Relaxed structures from a DFT study of Si on Zr's site next to interstitial O in ZrO2 (P21/c); at a 3-fold site of O

They can include metastable forms, forms that only their symmetry keeps from distorting, and reference structures, such as a clean host or a free molecule. Many lattices were held, and may come from another functional. Learned potentials proposed many of the starting structures, and made any amorphous part.

A supercell with the defect (49 O, 1 Si and 23 Zr atoms), relaxed in r2SCAN:
73
Lattice="-6.0151 5.2249 5.2704 -6.0151 -5.2249 5.2704 3.43 0 10.5114" pbc="T T T"
O -3.472 0.922 3.382
Zr -1.781 -0.222 3.719
Zr -4.665 -2.801 4.166
Zr -4.67 2.38 4.17
O -2.931 -1.731 4.45
O -1.093 1.279 5.057
O -5.632 -1.236 5.341
O -0.623 -1.287 5.376
O -5.8 4.005 5.369
O -3.901 -3.53 6.015
O -3.914 1.688 6.027
Zr -2.181 -2.399 6.366
Zr -2.24 2.833 6.366
Zr 0.049 0.227 6.728
Zr -5.161 0.173 6.797
O -3.381 -0.917 7.102
O -6.758 -3.736 7.536
O -1.509 1.33 7.735
O -6.648 1.447 7.811
O -1.043 -1.352 8.007
O -6.198 3.966 8.022
O -6.016 -1.11 8.227
O 0.828 0.908 8.588
O -4.394 -4.288 8.656
O -9.514 0.854 8.679
O -4.252 0.992 8.668
Zr 2.502 -0.245 8.94
Zr -7.748 -0.223 8.99
Zr -2.632 -0.22 8.971
Zr -5.559 -2.75 9.38
Zr -5.527 2.39 9.424
O -9.023 -1.657 9.784
O -3.832 -1.674 9.779
O -3.819 3.532 9.772
O -7.094 1.235 10.404
O -1.917 1.278 10.403
O -1.506 -1.29 10.641
O -6.663 -1.302 10.719
O 0.501 1.388 11.155
O -4.774 -3.519 11.272
O -4.758 1.672 11.349
Zr -3.091 -2.398 11.64
Zr -3.038 2.806 11.642
Zr -11.127 0.249 12.049
Zr -0.868 0.149 12.07
Zr -5.967 0.186 12.094
O -4.251 4.306 12.344
O -9.436 -0.903 12.406
O 0.866 -0.946 12.385
O -4.317 -0.997 12.506
O -2.4 -3.886 13.041
O -7.542 1.33 13.042
O -2.417 1.305 13.05
O -7.1 -1.359 13.325
O -1.93 -1.352 13.266
O -1.906 3.873 13.253
O -5.253 0.792 14.066
Zr -8.672 -0.223 14.275
Zr -3.5 -0.298 14.396
Zr -6.41 -2.87 14.652
Zr -6.408 2.387 14.69
O -4.692 3.494 14.961
O -4.548 -1.975 15.202
O -2.938 -3.886 15.671
O -8.002 1.252 15.683
O -2.854 1.293 15.675
O -7.437 -1.302 15.935
Si -4.109 -2.982 16.61
O -5.693 1.796 16.62
Zr -3.914 2.851 16.893
O -4.798 -0.43 17.301
Zr -6.868 0.256 17.292
O -4.829 -1.823 17.714

A supercell with the defect (49 O, 1 Si and 23 Zr atoms), relaxed in HSE06:
73
Lattice="-6.0151 5.2249 5.2704 -6.0151 -5.2249 5.2704 3.43 0 10.5114" pbc="T T T"
O -3.466 0.923 3.372
Zr -1.783 -0.23 3.72
Zr -4.662 -2.794 4.17
Zr -4.661 2.376 4.169
O -2.936 -1.72 4.471
O -1.078 1.278 5.047
O -5.632 -1.22 5.333
O -0.632 -1.288 5.385
O -5.813 4.007 5.377
O -3.897 -3.54 6.002
O -3.904 1.678 6.01
Zr -2.185 -2.397 6.367
Zr -2.245 2.838 6.365
Zr 0.055 0.231 6.727
Zr -5.156 0.175 6.801
O -3.389 -0.931 7.12
O -6.744 -3.75 7.52
O -1.498 1.331 7.727
O -6.638 1.443 7.8
O -1.056 -1.352 8.014
O -6.208 3.963 8.027
O -6.021 -1.1 8.241
O -4.387 -4.273 8.641
O 0.835 0.922 8.573
O -9.509 0.88 8.666
O -4.243 1.004 8.652
Zr 2.497 -0.246 8.939
Zr -7.752 -0.219 8.994
Zr -2.635 -0.221 8.968
Zr -5.554 -2.746 9.384
Zr -5.521 2.385 9.425
O -3.842 -1.657 9.794
O -9.029 -1.643 9.794
O -3.829 3.545 9.786
O -7.082 1.239 10.398
O -1.905 1.281 10.395
O -1.516 -1.289 10.646
O -6.675 -1.302 10.729
O 0.51 1.371 11.139
O -4.766 -3.528 11.257
O -4.748 1.659 11.331
Zr -3.098 -2.391 11.636
Zr -3.04 2.809 11.641
Zr -0.859 0.147 12.071
Zr -5.962 0.188 12.099
Zr -11.124 0.251 12.05
O 0.856 -0.967 12.403
O -9.443 -0.915 12.422
O -4.258 4.295 12.36
O -4.323 -1.005 12.517
O -2.397 -3.882 13.034
O -7.53 1.329 13.036
O -2.399 1.308 13.041
O -7.109 -1.357 13.335
O -1.939 -1.348 13.266
O -1.916 3.877 13.26
O -5.238 0.811 14.044
Zr -8.678 -0.224 14.276
Zr -3.494 -0.297 14.389
Zr -6.406 -2.872 14.653
Zr -6.403 2.385 14.692
O -4.702 3.51 14.978
O -4.551 -1.969 15.211
O -2.927 -3.881 15.66
O -7.994 1.257 15.675
O -2.844 1.296 15.669
O -7.454 -1.296 15.944
Si -4.106 -2.99 16.604
O -5.682 1.775 16.599
Zr -3.917 2.85 16.889
O -4.833 -0.481 17.35
Zr -6.877 0.271 17.296
O -4.811 -1.853 17.724

A supercell with the defect (49 O, 1 Si and 23 Zr atoms), relaxed in PBEsol:
73
Lattice="-6.0151 5.2249 5.2704 -6.0151 -5.2249 5.2704 3.43 0 10.5114" pbc="T T T"
O -3.468 0.92 3.381
Zr -1.781 -0.23 3.719
Zr -4.668 -2.81 4.167
Zr -4.669 2.373 4.17
O -2.941 -1.724 4.457
O -1.09 1.276 5.058
O -5.669 -1.265 5.364
O -0.627 -1.287 5.376
O -5.801 4 5.37
O -3.898 -3.531 6.014
O -3.912 1.684 6.025
Zr -2.179 -2.392 6.367
Zr -2.239 2.838 6.364
Zr 0.047 0.231 6.727
Zr -5.167 0.175 6.798
O -3.386 -0.918 7.102
O -6.74 -3.727 7.541
O -1.508 1.329 7.732
O -6.645 1.448 7.811
O -1.048 -1.355 8.008
O -6.201 3.964 8.021
O -6.011 -1.103 8.239
O 0.827 0.902 8.59
O -4.391 -4.291 8.657
O -9.517 0.857 8.68
O -4.251 0.99 8.665
Zr 2.502 -0.257 8.94
Zr -7.746 -0.228 8.99
Zr -2.634 -0.227 8.97
Zr -5.562 -2.757 9.382
Zr -5.527 2.384 9.426
O -9.025 -1.659 9.784
O -3.833 -1.679 9.776
O -3.822 3.531 9.772
O -7.091 1.236 10.405
O -1.917 1.276 10.401
O -1.508 -1.288 10.643
O -6.666 -1.302 10.72
O 0.499 1.403 11.158
O -4.774 -3.517 11.272
O -4.756 1.674 11.343
Zr -3.09 -2.39 11.638
Zr -3.035 2.814 11.641
Zr -5.968 0.193 12.092
Zr -0.866 0.159 12.067
Zr -11.127 0.254 12.051
O -4.256 4.304 12.345
O -9.438 -0.905 12.409
O 0.866 -0.946 12.384
O -4.311 -0.987 12.498
O -2.402 -3.88 13.039
O -7.539 1.33 13.042
O -2.409 1.311 13.048
O -7.101 -1.361 13.322
O -1.929 -1.346 13.275
O -1.909 3.875 13.252
O -5.245 0.798 14.056
Zr -8.668 -0.229 14.274
Zr -3.495 -0.3 14.389
Zr -6.418 -2.881 14.648
Zr -6.41 2.378 14.691
O -4.694 3.49 14.965
O -4.563 -1.964 15.184
O -2.931 -3.9 15.661
O -8.001 1.254 15.681
O -2.847 1.283 15.674
O -7.447 -1.296 15.932
Si -4.09 -2.958 16.599
O -5.688 1.791 16.616
Zr -3.908 2.857 16.893
O -4.808 -0.421 17.313
Zr -6.878 0.265 17.292
O -4.822 -1.808 17.723

A supercell with the defect (49 O, 1 Si and 23 Zr atoms), relaxed in RPBE:
73
Lattice="-6.0151 5.2249 5.2704 -6.0151 -5.2249 5.2704 3.43 0 10.5114" pbc="T T T"
O -3.474 0.917 3.395
Zr -1.778 -0.226 3.719
Zr -4.669 -2.812 4.163
Zr -4.673 2.378 4.173
O -2.932 -1.736 4.436
O -1.103 1.278 5.059
O -5.672 -1.28 5.377
O -0.616 -1.286 5.371
O -5.789 4 5.368
O -3.9 -3.526 6.026
O -3.921 1.693 6.043
Zr -2.179 -2.397 6.366
Zr -2.238 2.835 6.367
Zr 0.046 0.231 6.725
Zr -5.169 0.171 6.797
O -3.378 -0.909 7.085
O -6.746 -3.71 7.543
O -1.522 1.327 7.736
O -6.656 1.453 7.817
O -1.033 -1.356 8.003
O -6.188 3.966 8.02
O -6.016 -1.113 8.227
O 0.818 0.89 8.601
O -4.398 -4.303 8.673
O -9.524 0.837 8.692
O -4.258 0.978 8.684
Zr 2.505 -0.251 8.937
Zr -7.748 -0.226 8.99
Zr -2.631 -0.227 8.97
Zr -5.563 -2.756 9.376
Zr -5.529 2.386 9.426
O -9.019 -1.665 9.777
O -3.821 -1.693 9.758
O -3.812 3.517 9.756
O -7.105 1.234 10.408
O -1.93 1.274 10.409
O -1.496 -1.285 10.641
O -6.654 -1.3 10.717
O 0.499 1.405 11.167
O -4.783 -3.504 11.288
O -4.77 1.686 11.368
Zr -3.087 -2.393 11.641
Zr -3.037 2.808 11.645
Zr -11.127 0.252 12.05
Zr -5.973 0.188 12.093
Zr -0.87 0.161 12.071
O -4.242 4.323 12.321
O -9.43 -0.895 12.395
O 0.876 -0.93 12.369
O -4.303 -0.976 12.484
O -2.407 -3.882 13.041
O -7.553 1.331 13.047
O -2.428 1.309 13.056
O -1.896 3.872 13.249
O -7.089 -1.362 13.32
O -1.918 -1.347 13.278
O -5.264 0.776 14.086
Zr -8.668 -0.228 14.278
Zr -3.504 -0.299 14.397
Zr -6.421 -2.878 14.65
Zr -6.411 2.383 14.69
O -4.678 3.471 14.939
O -4.558 -1.975 15.167
O -2.937 -3.904 15.664
O -8.012 1.248 15.687
O -2.856 1.279 15.678
O -7.429 -1.302 15.929
Si -4.092 -2.954 16.599
O -5.708 1.822 16.64
Zr -3.912 2.857 16.894
O -4.784 -0.393 17.271
Zr -6.866 0.254 17.287
O -4.856 -1.792 17.701
